Relaxed structures from a DFT study of atomic Cl adsorbed on Rh(111) precovered with 9.9 O per nm²

They can include metastable forms and reference structures, such as a clean host or a free molecule. Learned potentials proposed many of the starting structures, and made any amorphous part.

A slab (ClO10Rh64), relaxed in rev-vdW-DF2 with the first 32 atoms held:
75
Lattice="10.7803 0 0 -5.3901 9.336 0 0 0 22.5" pbc="T T F"
Rh 0 1.556 6
Rh 2.695 1.556 6
Rh 5.39 1.556 6
Rh 8.085 1.556 6
Rh -1.347 3.89 6
Rh 1.347 3.89 6
Rh 4.043 3.89 6
Rh 6.738 3.89 6
Rh -2.695 6.224 6
Rh 0 6.224 6
Rh 2.695 6.224 6
Rh 5.39 6.224 6
Rh -4.043 8.558 6
Rh -1.348 8.558 6
Rh 1.348 8.558 6
Rh 4.043 8.558 6
Rh 1.347 0.778 8.2
Rh 4.043 0.778 8.2
Rh 6.738 0.778 8.2
Rh 9.433 0.778 8.2
Rh 0 3.112 8.2
Rh 2.695 3.112 8.2
Rh 5.39 3.112 8.2
Rh 8.085 3.112 8.2
Rh -1.347 5.446 8.2
Rh 1.347 5.446 8.2
Rh 4.043 5.446 8.2
Rh 6.738 5.446 8.2
Rh -2.695 7.78 8.2
Rh 0 7.78 8.2
Rh 2.695 7.78 8.2
Rh 5.39 7.78 8.2
Rh 1.343 2.343 10.349
Rh 2.704 0.003 10.389
Rh 5.391 0.006 10.392
Rh 8.089 0.013 10.413
Rh 4.042 2.316 10.37
Rh 6.748 2.338 10.364
Rh 9.436 2.325 10.367
Rh -2.689 4.673 10.384
Rh 0.006 4.673 10.39
Rh 2.712 4.677 10.37
Rh 5.391 4.668 10.372
Rh -4.039 7.01 10.358
Rh -1.344 6.991 10.375
Rh 1.348 7.013 10.355
Rh 4.042 6.988 10.38
Rh 5.39 9.33 10.38
Rh -0.025 1.585 12.541
Rh -1.331 3.873 12.537
Rh 2.698 1.551 12.641
Rh 5.356 1.56 12.627
Rh 1.319 3.886 12.591
Rh 4.04 3.925 12.636
Rh 6.749 3.881 12.579
Rh -2.669 6.191 12.65
Rh -0.049 6.18 12.646
Rh -1.354 8.611 12.612
Rh 4.037 8.564 12.609
Rh 8.194 1.593 12.676
Rh 2.704 6.17 12.683
Rh 5.371 6.175 12.685
Rh 1.352 8.536 12.737
Rh -4.066 8.556 12.757
O 6.776 0.848 13.815
O 1.257 0.88 13.85
O 2.676 3.123 13.834
O 5.394 3.117 13.838
O -0.072 7.763 13.849
O 1.283 5.379 13.87
O 6.79 5.375 13.863
O -2.633 7.769 13.855
O 2.751 7.757 13.866
O 5.315 7.76 13.87
Cl 9.079 2.852 14.63

A slab (ClO10Rh64), relaxed in rev-vdW-DF2 with the first 32 atoms held:
75
Lattice="10.7803 0 0 -5.3901 9.336 0 0 0 22.5" pbc="T T F"
Rh 0 1.556 6
Rh 2.695 1.556 6
Rh 5.39 1.556 6
Rh 8.085 1.556 6
Rh -1.347 3.89 6
Rh 1.347 3.89 6
Rh 4.043 3.89 6
Rh 6.738 3.89 6
Rh -2.695 6.224 6
Rh 0 6.224 6
Rh 2.695 6.224 6
Rh 5.39 6.224 6
Rh -4.043 8.558 6
Rh -1.348 8.558 6
Rh 1.348 8.558 6
Rh 4.043 8.558 6
Rh 1.347 0.778 8.2
Rh 4.043 0.778 8.2
Rh 6.738 0.778 8.2
Rh 9.433 0.778 8.2
Rh 0 3.112 8.2
Rh 2.695 3.112 8.2
Rh 5.39 3.112 8.2
Rh 8.085 3.112 8.2
Rh -1.347 5.446 8.2
Rh 1.347 5.446 8.2
Rh 4.043 5.446 8.2
Rh 6.738 5.446 8.2
Rh -2.695 7.78 8.2
Rh 0 7.78 8.2
Rh 2.695 7.78 8.2
Rh 5.39 7.78 8.2
Rh 1.358 2.335 10.336
Rh 5.389 4.679 10.346
Rh -4.043 7.004 10.33
Rh 0.003 -0.001 10.383
Rh 5.398 0 10.391
Rh 8.087 0.011 10.421
Rh 4.041 2.324 10.363
Rh 6.738 2.332 10.396
Rh 9.43 2.321 10.367
Rh -2.689 4.668 10.379
Rh -0.001 4.675 10.386
Rh 2.699 4.669 10.383
Rh -1.334 7 10.404
Rh 1.346 7.011 10.359
Rh 4.037 6.993 10.385
Rh -2.69 9.327 10.384
Rh 0.015 1.576 12.512
Rh -1.355 3.884 12.529
Rh 2.613 1.587 12.605
Rh 1.367 3.835 12.617
Rh 4.04 3.933 12.555
Rh 6.726 3.898 12.597
Rh -4.068 8.562 12.627
Rh 4.067 8.6 12.615
Rh 5.346 1.606 12.733
Rh 8.21 1.607 12.697
Rh -0.005 6.127 12.659
Rh 2.714 6.149 12.664
Rh -2.669 6.191 12.655
Rh 5.364 6.233 12.7
Rh 1.36 8.534 12.748
Rh -1.366 8.571 12.719
O 6.823 0.843 13.832
O 2.782 7.741 13.847
O -2.735 7.761 13.848
O 3.923 0.839 13.87
O 1.247 2.3 13.901
O 5.31 3.23 13.853
O 1.358 5.329 13.894
O 6.771 5.404 13.858
O -0.029 7.686 13.863
O 5.369 7.853 13.872
Cl 8.94 2.937 14.63

A slab (ClO10Rh64), relaxed in rev-vdW-DF2 with the first 32 atoms held:
75
Lattice="10.7803 0 0 -5.3901 9.336 0 0 0 22.5" pbc="T T F"
Rh 0 1.556 6
Rh 2.695 1.556 6
Rh 5.39 1.556 6
Rh 8.085 1.556 6
Rh -1.347 3.89 6
Rh 1.347 3.89 6
Rh 4.043 3.89 6
Rh 6.738 3.89 6
Rh -2.695 6.224 6
Rh 0 6.224 6
Rh 2.695 6.224 6
Rh 5.39 6.224 6
Rh -4.043 8.558 6
Rh -1.348 8.558 6
Rh 1.348 8.558 6
Rh 4.043 8.558 6
Rh 1.347 0.778 8.2
Rh 4.043 0.778 8.2
Rh 6.738 0.778 8.2
Rh 9.433 0.778 8.2
Rh 0 3.112 8.2
Rh 2.695 3.112 8.2
Rh 5.39 3.112 8.2
Rh 8.085 3.112 8.2
Rh -1.347 5.446 8.2
Rh 1.347 5.446 8.2
Rh 4.043 5.446 8.2
Rh 6.738 5.446 8.2
Rh -2.695 7.78 8.2
Rh 0 7.78 8.2
Rh 2.695 7.78 8.2
Rh 5.39 7.78 8.2
Rh 0.011 0.005 10.368
Rh 5.378 0.004 10.368
Rh 1.353 2.334 10.397
Rh 4.04 2.321 10.37
Rh 6.75 2.34 10.365
Rh 9.429 2.339 10.371
Rh 0.013 4.675 10.377
Rh 2.703 4.66 10.378
Rh 5.377 4.673 10.37
Rh 8.087 4.656 10.37
Rh -4.032 7.009 10.368
Rh -1.344 7.003 10.393
Rh 1.346 7.01 10.379
Rh 4.045 6.999 10.375
Rh -2.7 9.335 10.383
Rh 2.694 9.319 10.368
Rh -0.012 1.542 12.593
Rh 2.688 1.481 12.641
Rh 5.371 1.557 12.604
Rh 8.071 1.592 12.631
Rh 4.064 3.916 12.624
Rh 6.756 3.871 12.638
Rh -2.719 6.233 12.592
Rh 5.329 6.21 12.617
Rh 2.729 6.255 12.558
Rh 3.992 8.527 12.623
Rh -4.03 8.563 12.647
Rh -1.413 8.589 12.613
Rh 1.365 8.573 12.631
Rh -1.408 3.865 12.66
Rh 1.343 3.902 12.748
Rh -0.005 6.232 12.75
O 6.721 0.797 13.847
O 9.42 0.754 13.829
O 2.753 3.051 13.823
O 5.392 3.105 13.849
O 6.703 5.462 13.825
O 5.36 7.767 13.834
O -0.041 7.873 13.834
O -0.055 3.049 13.861
O -1.44 5.442 13.862
O 1.497 5.542 13.877
Cl 2.627 0.023 14.636

A slab (ClO10Rh64), relaxed in rev-vdW-DF2 with the first 32 atoms held:
75
Lattice="10.7803 0 0 -5.3901 9.336 0 0 0 22.5" pbc="T T F"
Rh 0 1.556 6
Rh 2.695 1.556 6
Rh 5.39 1.556 6
Rh 8.085 1.556 6
Rh -1.347 3.89 6
Rh 1.347 3.89 6
Rh 4.043 3.89 6
Rh 6.738 3.89 6
Rh -2.695 6.224 6
Rh 0 6.224 6
Rh 2.695 6.224 6
Rh 5.39 6.224 6
Rh -4.043 8.558 6
Rh -1.348 8.558 6
Rh 1.348 8.558 6
Rh 4.043 8.558 6
Rh 1.347 0.778 8.2
Rh 4.043 0.778 8.2
Rh 6.738 0.778 8.2
Rh 9.433 0.778 8.2
Rh 0 3.112 8.2
Rh 2.695 3.112 8.2
Rh 5.39 3.112 8.2
Rh 8.085 3.112 8.2
Rh -1.347 5.446 8.2
Rh 1.347 5.446 8.2
Rh 4.043 5.446 8.2
Rh 6.738 5.446 8.2
Rh -2.695 7.78 8.2
Rh 0 7.78 8.2
Rh 2.695 7.78 8.2
Rh 5.39 7.78 8.2
Rh 4.035 2.333 10.341
Rh 2.685 4.665 10.348
Rh 1.347 7.001 10.324
Rh -0.002 9.331 10.343
Rh 0.003 0 10.397
Rh 2.697 0.002 10.386
Rh -1.341 2.33 10.358
Rh 1.346 2.333 10.409
Rh 6.738 2.329 10.364
Rh -2.683 4.674 10.371
Rh -0.011 4.665 10.412
Rh 5.392 4.674 10.385
Rh -4.048 7.009 10.371
Rh -1.345 6.997 10.405
Rh 4.045 6.999 10.373
Rh 2.705 9.333 10.397
Rh 5.4 1.572 12.541
Rh 4.056 3.884 12.528
Rh 2.701 6.231 12.542
Rh 1.341 8.57 12.539
Rh 7.968 1.528 12.615
Rh 6.647 3.831 12.585
Rh -2.692 6.189 12.635
Rh 5.287 6.213 12.634
Rh -4.066 8.522 12.617
Rh 3.979 8.457 12.637
Rh -1.413 3.921 12.663
Rh -0.015 6.23 12.664
Rh -0.052 1.553 12.771
Rh 2.699 1.572 12.826
Rh 1.354 3.918 12.759
Rh -1.334 8.556 12.791
O 9.27 0.68 13.815
O 6.657 5.393 13.788
O 1.29 0.672 13.899
O 4.207 0.86 13.899
O 7.963 3.082 13.85
O -0.085 3.178 13.9
O 2.846 3.233 13.894
O 1.408 5.551 13.855
O -2.759 7.697 13.881
O 0.143 7.814 13.873
Cl 4.283 7.129 14.656

A slab (ClO10Rh64), relaxed in rev-vdW-DF2 with the first 32 atoms held:
75
Lattice="10.7803 0 0 -5.3901 9.336 0 0 0 22.5" pbc="T T F"
Rh 0 1.556 6
Rh 2.695 1.556 6
Rh 5.39 1.556 6
Rh 8.085 1.556 6
Rh -1.347 3.89 6
Rh 1.347 3.89 6
Rh 4.043 3.89 6
Rh 6.738 3.89 6
Rh -2.695 6.224 6
Rh 0 6.224 6
Rh 2.695 6.224 6
Rh 5.39 6.224 6
Rh -4.043 8.558 6
Rh -1.348 8.558 6
Rh 1.348 8.558 6
Rh 4.043 8.558 6
Rh 1.347 0.778 8.2
Rh 4.043 0.778 8.2
Rh 6.738 0.778 8.2
Rh 9.433 0.778 8.2
Rh 0 3.112 8.2
Rh 2.695 3.112 8.2
Rh 5.39 3.112 8.2
Rh 8.085 3.112 8.2
Rh -1.347 5.446 8.2
Rh 1.347 5.446 8.2
Rh 4.043 5.446 8.2
Rh 6.738 5.446 8.2
Rh -2.695 7.78 8.2
Rh 0 7.78 8.2
Rh 2.695 7.78 8.2
Rh 5.39 7.78 8.2
Rh 0.002 0.002 10.327
Rh 5.391 0.007 10.36
Rh 1.353 2.332 10.38
Rh 4.053 2.337 10.383
Rh 6.735 2.32 10.392
Rh 9.429 2.33 10.351
Rh -0.002 4.664 10.361
Rh 2.701 4.666 10.357
Rh 5.391 4.663 10.402
Rh 8.069 4.671 10.367
Rh -1.353 7 10.381
Rh 1.356 7.01 10.377
Rh 4.029 7.007 10.387
Rh 6.735 6.985 10.372
Rh -2.692 9.331 10.369
Rh 2.698 9.332 10.409
Rh -1.353 3.927 12.53
Rh -4.028 8.545 12.548
Rh 2.596 1.488 12.615
Rh 0.018 1.566 12.557
Rh 1.239 3.859 12.614
Rh 6.759 3.946 12.632
Rh -2.71 6.217 12.594
Rh -0.061 6.184 12.576
Rh 5.419 6.237 12.623
Rh -1.413 8.522 12.606
Rh 2.661 6.264 12.673
Rh 1.367 8.522 12.664
Rh 4.056 8.56 12.672
Rh 8.114 1.588 12.787
Rh 3.99 3.894 12.785
Rh 5.357 1.529 12.855
O 2.527 3.026 13.849
O 1.248 5.412 13.836
O -0.064 7.716 13.809
O 5.499 7.814 13.849
O 3.86 0.678 13.888
O 6.783 0.679 13.929
O 9.595 0.816 13.878
O 5.449 3.2 13.898
O 8.19 3.265 13.871
O 4.048 5.552 13.874
Cl -2.713 6.264 14.858

A slab (O10Rh64), relaxed in rev-vdW-DF2 with the first 32 atoms held:
74
Lattice="10.7803 0 0 -5.3901 9.336 0 0 0 22.5" pbc="T T F"
Rh 0 1.556 6
Rh 2.695 1.556 6
Rh 5.39 1.556 6
Rh 8.085 1.556 6
Rh -1.347 3.89 6
Rh 1.347 3.89 6
Rh 4.043 3.89 6
Rh 6.738 3.89 6
Rh -2.695 6.224 6
Rh 0 6.224 6
Rh 2.695 6.224 6
Rh 5.39 6.224 6
Rh -4.043 8.558 6
Rh -1.348 8.558 6
Rh 1.348 8.558 6
Rh 4.043 8.558 6
Rh 1.347 0.778 8.2
Rh 4.043 0.778 8.2
Rh 6.738 0.778 8.2
Rh 9.433 0.778 8.2
Rh 0 3.112 8.2
Rh 2.695 3.112 8.2
Rh 5.39 3.112 8.2
Rh 8.085 3.112 8.2
Rh -1.347 5.446 8.2
Rh 1.347 5.446 8.2
Rh 4.043 5.446 8.2
Rh 6.738 5.446 8.2
Rh -2.695 7.78 8.2
Rh 0 7.78 8.2
Rh 2.695 7.78 8.2
Rh 5.39 7.78 8.2
Rh 0 0.005 10.329
Rh 8.071 4.661 10.347
Rh 5.393 0.009 10.362
Rh 1.353 2.332 10.381
Rh 4.052 2.337 10.381
Rh 6.734 2.318 10.395
Rh 9.431 2.326 10.353
Rh 0.001 4.663 10.362
Rh 2.701 4.667 10.356
Rh 5.389 4.661 10.406
Rh -1.345 7.004 10.368
Rh 1.358 7.011 10.376
Rh 4.025 7.008 10.39
Rh 6.726 6.99 10.351
Rh -2.691 9.333 10.371
Rh 2.698 9.332 10.42
Rh -1.36 3.94 12.527
Rh -2.708 6.218 12.515
Rh -4.021 8.532 12.546
Rh 2.593 1.488 12.613
Rh 0.016 1.565 12.557
Rh 1.237 3.859 12.612
Rh 6.763 3.963 12.647
Rh -0.073 6.183 12.584
Rh 5.436 6.236 12.631
Rh -1.424 8.51 12.615
Rh 2.665 6.271 12.668
Rh 1.359 8.516 12.674
Rh 4.065 8.557 12.682
Rh 5.364 1.526 12.836
Rh 8.117 1.598 12.799
Rh 3.986 3.891 12.779
O 2.524 3.026 13.848
O 1.25 5.416 13.831
O -0.09 7.704 13.829
O 3.863 0.679 13.881
O 6.779 0.68 13.929
O 9.598 0.815 13.885
O 5.448 3.197 13.89
O 8.192 3.295 13.888
O 4.051 5.549 13.867
O 5.528 7.801 13.868
